Relaxed structures from a DFT study of Sn on Si's site at the Lomer edge dislocation in Si (Fd-3m)

They can include metastable forms and reference structures, such as a clean host or a free molecule. Learned potentials proposed many of the starting structures, and made any amorphous part.

The defect in the dipole's cell (Si559Sn, charge +2), relaxed in r2SCAN:
560
Lattice="19.118 -19.3038 -1.9265 19.1181 19.3038 1.9234 0 0 15.3992" pbc="T T T"
Si 19.207 -17.25 0
Si 21.218 -15.867 -0.002
Si 17.401 -15.835 0.002
Si 15.897 -11.682 -0.002
Si 19.631 -11.739 -0.002
Si 23.469 -11.733 -0.003
Si 12.128 -11.558 -0.002
Si 25.448 -10.371 -0.002
Si 10.197 -10.291 0
Si 14.054 -10.293 -0.001
Si 17.785 -10.319 -0.003
Si 21.553 -10.344 -0.002
Si 8.271 -6.471 0
Si 12.111 -6.471 -0.001
Si 15.821 -6.307 -0.002
Si 19.526 -6.192 -0.002
Si 23.395 -6.167 -0.002
Si 27.338 -6.062 0.019
Si 31.291 -6.063 0.019
Si 10.192 -5.234 0
Si 6.489 -5.019 0.001
Si 13.896 -5.018 -0.001
Si 17.577 -4.809 -0.002
Si 21.393 -4.803 -0.002
Si 25.285 -4.739 0
Si 33.343 -4.741 0.001
Si 9.001 -1.241 0
Si 11.38 -1.241 0.001
Si 5.416 -0.762 0.001
Si 14.965 -0.761 -0.001
Si 1.551 -0.708 0.001
Si 18.835 -0.706 -0.001
Si 22.709 -0.665 0
Si 35.92 -0.666 -0.001
Si 26.616 -0.509 0.023
Si 32.018 -0.509 0.024
Si 29.314 -4.658 0.113
Si 18.85 -18.593 1.923
Si 17.588 -14.483 1.926
Si 21.398 -14.497 1.923
Si 19.536 -13.104 1.924
Si 23.396 -13.136 1.923
Si 15.828 -12.995 1.923
Si 10.193 -9.012 1.924
Si 14.05 -9.009 1.923
Si 17.783 -8.982 1.922
Si 21.551 -8.954 1.923
Si 25.442 -8.946 1.931
Si 29.313 -8.933 1.926
Si 8.262 -7.744 1.925
Si 12.128 -7.744 1.925
Si 15.896 -7.619 1.923
Si 19.627 -7.559 1.923
Si 23.468 -7.57 1.924
Si 27.364 -7.503 1.935
Si 10.19 -3.991 1.925
Si 6.584 -3.719 1.926
Si 13.796 -3.719 1.924
Si 17.378 -3.454 1.922
Si 21.209 -3.433 1.922
Si 25.158 -3.343 1.924
Si 33.472 -3.345 1.925
Si 8.504 -2.474 1.925
Si 11.877 -2.473 1.925
Si 4.987 -2.094 1.926
Si 15.396 -2.091 1.924
Si 19.196 -2.048 1.924
Si 23.055 -2.018 1.923
Si 35.575 -2.019 1.923
Si 27.052 -1.896 1.921
Si 31.58 -1.897 1.921
Si 7.94 1.898 1.925
Si 12.443 1.898 1.925
Si 3.943 2.022 1.925
Si 16.443 2.022 1.925
Si 20.303 2.052 1.925
Si 24.093 2.108 1.935
Si 34.54 2.111 1.933
Si 27.631 2.475 1.921
Si 31.003 2.476 1.921
Si 10.191 3.113 1.925
Si 6.045 3.345 1.925
Si 14.34 3.344 1.925
Si 18.29 3.435 1.926
Si 22.115 3.466 1.93
Si 25.71 3.719 1.924
Si 32.926 3.72 1.921
Si 29.318 3.994 1.924
Si 8.257 7.483 1.925
Si 12.131 7.482 1.925
Si 16.037 7.568 1.924
Si 19.877 7.562 1.925
Si 23.611 7.62 1.924
Si 27.38 7.745 1.923
Si 10.194 8.925 1.925
Si 14.058 8.932 1.925
Si 17.954 8.956 1.925
Si 21.724 8.983 1.925
Si 25.458 9.01 1.924
Si 23.682 12.995 1.925
Si 16.115 13.134 1.925
Si 19.979 13.108 1.925
Si 18.116 14.498 1.925
Si 21.929 14.491 1.925
Si 29.316 -3.122 1.953
Si 19.203 -17.252 3.848
Si 21.216 -15.868 3.847
Si 17.392 -15.843 3.847
Si 15.896 -11.682 3.847
Si 19.632 -11.737 3.847
Si 12.128 -11.557 3.848
Si 10.198 -10.29 3.85
Si 14.054 -10.292 3.849
Si 17.785 -10.319 3.847
Si 21.553 -10.344 3.848
Si 8.271 -6.471 3.85
Si 12.111 -6.471 3.849
Si 15.822 -6.307 3.847
Si 19.528 -6.191 3.847
Si 23.396 -6.167 3.848
Si 27.35 -6.038 3.849
Si 31.278 -6.04 3.849
Si 13.897 -5.018 3.849
Si 17.579 -4.809 3.848
Si 21.396 -4.804 3.847
Si 25.288 -4.741 3.848
Si 33.339 -4.743 3.849
Si 9 -1.241 3.85
Si 14.968 -0.761 3.848
Si 18.841 -0.707 3.848
Si 22.72 -0.667 3.848
Si 35.909 -0.668 3.848
Si 26.665 -0.547 3.847
Si 31.968 -0.548 3.847
Si 7.544 0.549 3.85
Si 12.838 0.549 3.85
Si 3.604 0.67 3.85
Si 16.782 0.67 3.85
Si 20.661 0.71 3.849
Si 24.533 0.765 3.849
Si 34.102 0.766 3.847
Si 28.127 1.241 3.845
Si 30.508 1.24 3.846
Si 10.193 4.573 3.85
Si 6.171 4.742 3.849
Si 25.611 5.019 3.848
Si 33.02 5.02 3.846
Si 29.316 5.236 3.848
Si 8.232 6.036 3.85
Si 12.154 6.035 3.85
Si 16.109 6.166 3.85
Si 23.685 6.308 3.85
Si 27.396 6.473 3.849
Si 31.238 6.473 3.848
Si 17.957 10.347 3.85
Si 25.455 10.294 3.848
Si 23.612 11.683 3.85
Si 22.122 15.846 3.85
Si 18.298 15.868 3.85
Si 20.311 17.253 3.849
Si 23.467 -11.737 3.85
Si 25.444 -10.377 3.852
Si 10.192 -5.234 3.85
Si 6.489 -5.019 3.851
Si 29.314 -4.574 3.866
Si 11.38 -1.241 3.85
Si 5.413 -0.763 3.85
Si 1.545 -0.709 3.85
Si 14.216 4.74 3.85
Si 18.108 4.805 3.85
Si 21.922 4.817 3.853
Si 19.974 6.196 3.852
Si 21.724 10.319 3.85
Si 14.067 10.356 3.857
Si 16.039 11.731 3.851
Si 19.88 11.741 3.85
Si 12.144 11.8 3.861
Si 18.85 -18.593 5.773
Si 17.588 -14.483 5.768
Si 21.396 -14.5 5.772
Si 19.535 -13.105 5.77
Si 23.393 -13.14 5.772
Si 15.828 -12.995 5.772
Si 10.192 -9.012 5.774
Si 14.05 -9.009 5.773
Si 17.783 -8.982 5.772
Si 21.551 -8.954 5.772
Si 25.448 -8.937 5.773
Si 29.313 -8.928 5.773
Si 8.262 -7.744 5.775
Si 12.128 -7.744 5.775
Si 15.896 -7.619 5.773
Si 19.628 -7.559 5.772
Si 23.469 -7.569 5.772
Si 27.374 -7.486 5.772
Si 10.19 -3.991 5.775
Si 6.584 -3.719 5.776
Si 13.797 -3.718 5.773
Si 17.379 -3.454 5.772
Si 21.212 -3.433 5.772
Si 25.164 -3.342 5.772
Si 33.466 -3.345 5.772
Si 29.316 -3.113 5.772
Si 8.504 -2.473 5.775
Si 11.878 -2.473 5.775
Si 4.986 -2.094 5.775
Si 15.397 -2.091 5.774
Si 19.198 -2.048 5.774
Si 23.059 -2.019 5.772
Si 35.57 -2.021 5.772
Si 27.061 -1.896 5.772
Si 31.571 -1.897 5.772
Si 7.94 1.897 5.774
Si 12.444 1.897 5.774
Si 3.941 2.022 5.774
Si 16.445 2.021 5.774
Si 20.306 2.05 5.773
Si 24.107 2.095 5.773
Si 34.526 2.097 5.771
Si 27.63 2.472 5.771
Si 31.005 2.473 5.772
Si 10.191 3.112 5.774
Si 6.044 3.344 5.774
Si 14.341 3.342 5.775
Si 18.293 3.433 5.774
Si 22.124 3.458 5.775
Si 25.711 3.719 5.773
Si 32.925 3.719 5.771
Si 29.318 3.99 5.772
Si 8.257 7.481 5.776
Si 12.131 7.48 5.776
Si 16.04 7.564 5.777
Si 19.876 7.564 5.775
Si 23.612 7.62 5.774
Si 27.38 7.746 5.772
Si 10.194 8.923 5.776
Si 14.062 8.925 5.779
Si 17.954 8.956 5.775
Si 21.724 8.983 5.775
Si 25.458 9.011 5.774
Si 23.681 12.996 5.775
Si 16.113 13.134 5.775
Si 19.978 13.109 5.775
Si 18.113 14.497 5.774
Si 21.927 14.49 5.774
Si 19.206 -17.251 7.697
Si 21.218 -15.868 7.698
Si 17.401 -15.835 7.692
Si 15.897 -11.682 7.697
Si 19.631 -11.739 7.696
Si 23.466 -11.738 7.695
Si 12.128 -11.559 7.698
Si 25.444 -10.377 7.693
Si 10.197 -10.291 7.699
Si 14.054 -10.293 7.698
Si 17.784 -10.319 7.696
Si 21.552 -10.345 7.696
Si 8.271 -6.471 7.7
Si 12.111 -6.471 7.699
Si 15.822 -6.306 7.697
Si 19.528 -6.191 7.696
Si 23.396 -6.166 7.697
Si 27.35 -6.038 7.695
Si 31.278 -6.04 7.695
Si 10.192 -5.234 7.7
Si 6.489 -5.019 7.701
Si 13.897 -5.018 7.699
Si 17.579 -4.809 7.697
Si 21.396 -4.804 7.697
Si 25.289 -4.741 7.696
Si 33.34 -4.743 7.696
Si 29.314 -4.574 7.679
Si 9 -1.241 7.699
Si 11.38 -1.241 7.7
Si 5.413 -0.763 7.7
Si 14.968 -0.761 7.698
Si 1.545 -0.709 7.699
Si 18.841 -0.707 7.697
Si 22.72 -0.667 7.696
Si 35.909 -0.668 7.696
Si 26.665 -0.547 7.697
Si 31.968 -0.547 7.697
Si 7.544 0.549 7.699
Si 12.838 0.549 7.699
Si 3.604 0.67 7.7
Si 16.782 0.67 7.7
Si 20.661 0.71 7.699
Si 24.533 0.765 7.698
Si 34.102 0.767 7.695
Si 28.127 1.241 7.697
Si 30.508 1.24 7.698
Si 10.193 4.571 7.699
Si 6.17 4.74 7.699
Si 14.216 4.739 7.699
Si 18.11 4.802 7.699
Si 21.922 4.817 7.695
Si 25.611 5.019 7.697
Si 33.019 5.02 7.695
Si 29.316 5.236 7.695
Si 8.232 6.034 7.699
Si 12.155 6.033 7.699
Si 16.112 6.161 7.699
Si 19.974 6.195 7.698
Si 23.686 6.307 7.699
Si 27.397 6.472 7.697
Si 31.238 6.472 7.696
Si 17.956 10.347 7.7
Si 21.724 10.32 7.7
Si 25.454 10.294 7.698
Si 14.061 10.365 7.699
Si 16.038 11.732 7.699
Si 19.879 11.741 7.699
Si 23.612 11.683 7.699
Si 12.134 11.817 7.699
Si 22.121 15.846 7.699
Si 18.295 15.868 7.699
Si 20.308 17.253 7.698
Si 18.857 -18.592 9.623
Si 17.587 -14.485 9.621
Si 21.399 -14.497 9.622
Si 19.535 -13.106 9.622
Si 23.396 -13.136 9.622
Si 15.829 -12.995 9.622
Si 10.192 -9.012 9.624
Si 14.049 -9.01 9.622
Si 17.782 -8.983 9.621
Si 21.55 -8.954 9.621
Si 25.442 -8.946 9.615
Si 29.313 -8.933 9.619
Si 8.262 -7.745 9.625
Si 12.128 -7.745 9.624
Si 15.895 -7.619 9.622
Si 19.627 -7.56 9.621
Si 23.468 -7.57 9.62
Si 27.364 -7.503 9.61
Si 10.19 -3.991 9.625
Si 6.584 -3.719 9.625
Si 13.796 -3.718 9.623
Si 17.378 -3.454 9.621
Si 21.209 -3.433 9.621
Si 25.158 -3.342 9.619
Si 33.472 -3.345 9.62
Si 29.316 -3.122 9.591
Si 8.504 -2.473 9.624
Si 11.877 -2.473 9.625
Si 4.987 -2.094 9.625
Si 15.396 -2.091 9.624
Si 19.196 -2.048 9.623
Si 23.055 -2.018 9.622
Si 35.575 -2.019 9.621
Si 27.052 -1.896 9.623
Si 31.58 -1.897 9.623
Si 7.94 1.897 9.624
Si 12.443 1.897 9.624
Si 3.943 2.022 9.624
Si 16.443 2.021 9.624
Si 20.303 2.051 9.622
Si 24.093 2.108 9.611
Si 34.54 2.111 9.609
Si 27.631 2.475 9.622
Si 31.003 2.476 9.622
Si 10.191 3.112 9.624
Si 6.045 3.344 9.624
Si 14.34 3.343 9.625
Si 18.291 3.434 9.625
Si 22.115 3.466 9.62
Si 25.71 3.719 9.623
Si 32.926 3.72 9.62
Si 29.318 3.994 9.62
Si 8.257 7.481 9.623
Si 12.131 7.48 9.623
Si 16.04 7.564 9.622
Si 19.878 7.561 9.624
Si 23.612 7.62 9.623
Si 27.38 7.745 9.622
Si 10.194 8.923 9.622
Si 14.062 8.925 9.619
Si 17.955 8.955 9.624
Si 21.724 8.982 9.624
Si 25.458 9.01 9.623
Si 23.681 12.996 9.624
Si 16.113 13.134 9.624
Si 19.978 13.109 9.624
Si 18.113 14.497 9.624
Si 21.927 14.49 9.624
Si 29.314 -4.658 11.432
Si 19.206 -17.25 11.548
Si 21.218 -15.866 11.547
Si 17.397 -15.838 11.547
Si 15.897 -11.682 11.547
Si 19.632 -11.739 11.547
Si 23.469 -11.734 11.547
Si 12.128 -11.558 11.548
Si 25.448 -10.371 11.547
Si 10.197 -10.291 11.549
Si 14.054 -10.293 11.548
Si 17.785 -10.319 11.547
Si 21.553 -10.344 11.547
Si 8.271 -6.471 11.549
Si 12.111 -6.471 11.548
Si 15.821 -6.307 11.547
Si 19.526 -6.192 11.546
Si 23.394 -6.167 11.545
Si 27.338 -6.062 11.526
Si 31.291 -6.063 11.526
Si 10.192 -5.234 11.55
Si 13.896 -5.018 11.548
Si 17.577 -4.809 11.547
Si 21.393 -4.803 11.546
Si 25.285 -4.739 11.543
Si 33.343 -4.741 11.544
Si 9.001 -1.241 11.549
Si 11.38 -1.241 11.55
Si 5.416 -0.763 11.55
Si 14.965 -0.761 11.548
Si 1.551 -0.708 11.549
Si 18.835 -0.706 11.547
Si 22.709 -0.665 11.544
Si 35.92 -0.666 11.544
Si 26.616 -0.509 11.521
Si 32.018 -0.509 11.52
Si 7.545 0.549 11.55
Si 12.836 0.549 11.549
Si 3.608 0.671 11.549
Si 16.779 0.67 11.549
Si 20.654 0.711 11.548
Si 24.506 0.787 11.534
Si 34.129 0.789 11.531
Si 28.125 1.24 11.546
Si 30.511 1.24 11.547
Si 10.193 4.573 11.549
Si 6.171 4.742 11.549
Si 14.216 4.74 11.549
Si 18.108 4.805 11.549
Si 21.922 4.816 11.548
Si 25.61 5.019 11.547
Si 33.021 5.02 11.545
Si 29.316 5.236 11.546
Si 8.232 6.036 11.549
Si 12.154 6.035 11.549
Si 16.109 6.166 11.549
Si 19.974 6.195 11.55
Si 23.685 6.308 11.549
Si 27.396 6.472 11.547
Si 31.238 6.472 11.546
Si 17.958 10.346 11.549
Si 21.724 10.319 11.549
Si 25.455 10.293 11.548
Si 14.067 10.356 11.541
Si 16.04 11.731 11.547
Si 19.88 11.741 11.549
Si 23.612 11.683 11.549
Si 12.144 11.8 11.536
Si 22.122 15.846 11.549
Si 18.298 15.868 11.549
Si 20.311 17.254 11.548
Si 6.489 -5.019 11.55
Si 18.857 -18.592 13.473
Si 17.587 -14.484 13.473
Si 21.399 -14.497 13.472
Si 19.535 -13.105 13.472
Si 23.396 -13.135 13.472
Si 15.829 -12.995 13.472
Si 10.192 -9.012 13.473
Si 14.05 -9.01 13.473
Si 17.783 -8.982 13.471
Si 21.552 -8.953 13.472
Si 25.45 -8.935 13.472
Si 29.313 -8.931 13.472
Si 8.262 -7.745 13.475
Si 12.128 -7.744 13.474
Si 15.896 -7.619 13.473
Si 19.628 -7.559 13.472
Si 23.47 -7.568 13.472
Si 27.378 -7.486 13.472
Si 10.191 -3.991 13.474
Si 6.587 -3.72 13.475
Si 13.794 -3.719 13.473
Si 17.37 -3.455 13.471
Si 21.189 -3.434 13.471
Si 25.11 -3.344 13.471
Si 33.52 -3.347 13.472
Sn 29.317 -3.035 13.472
Si 8.505 -2.474 13.474
Si 11.877 -2.473 13.475
Si 4.992 -2.094 13.475
Si 15.391 -2.091 13.473
Si 19.184 -2.047 13.473
Si 23.027 -2.019 13.472
Si 35.603 -2.02 13.472
Si 26.9 -1.804 13.472
Si 31.734 -1.803 13.471
Si 7.941 1.898 13.474
Si 12.443 1.898 13.474
Si 3.943 2.023 13.474
Si 16.443 2.022 13.474
Si 20.303 2.052 13.473
Si 24.098 2.104 13.472
Si 34.535 2.106 13.471
Si 27.63 2.474 13.471
Si 31.004 2.475 13.471
Si 10.191 3.114 13.474
Si 6.045 3.345 13.474
Si 14.34 3.344 13.475
Si 18.29 3.435 13.475
Si 22.118 3.463 13.475
Si 25.71 3.72 13.473
Si 32.926 3.72 13.471
Si 29.318 3.992 13.472
Si 8.258 7.483 13.474
Si 12.131 7.482 13.474
Si 16.037 7.568 13.475
Si 19.877 7.562 13.474
Si 23.611 7.62 13.473
Si 27.38 7.745 13.472
Si 10.194 8.925 13.473
Si 14.058 8.932 13.474
Si 17.954 8.956 13.474
Si 21.724 8.983 13.475
Si 25.458 9.01 13.473
Si 23.682 12.995 13.474
Si 16.115 13.134 13.473
Si 19.979 13.108 13.473
Si 18.116 14.498 13.473
Si 21.928 14.491 13.474
Si 7.546 0.55 15.399
Si 12.837 0.55 15.399
Si 3.608 0.671 15.4
Si 16.779 0.671 15.4
Si 20.654 0.711 15.399
Si 24.506 0.787 15.412
Si 34.129 0.789 15.41
Si 28.124 1.24 15.396
Si 30.511 1.24 15.396
Si 10.193 4.574 15.399
Si 6.171 4.742 15.399
Si 14.216 4.741 15.399
Si 18.108 4.805 15.399
Si 21.922 4.816 15.4
Si 25.61 5.019 15.398
Si 33.021 5.02 15.396
Si 29.316 5.236 15.396
Si 8.232 6.037 15.399
Si 12.154 6.036 15.399
Si 16.109 6.166 15.399
Si 19.974 6.195 15.4
Si 23.685 6.308 15.399
Si 27.396 6.472 15.397
Si 31.238 6.472 15.396
Si 17.956 10.347 15.399
Si 21.723 10.319 15.399
Si 25.454 10.294 15.398
Si 14.058 10.368 15.399
Si 16.038 11.733 15.399
Si 19.879 11.742 15.399
Si 23.611 11.683 15.399
Si 12.13 11.817 15.399
Si 22.13 15.845 15.399
Si 18.318 15.867 15.399
Si 20.323 17.254 15.398
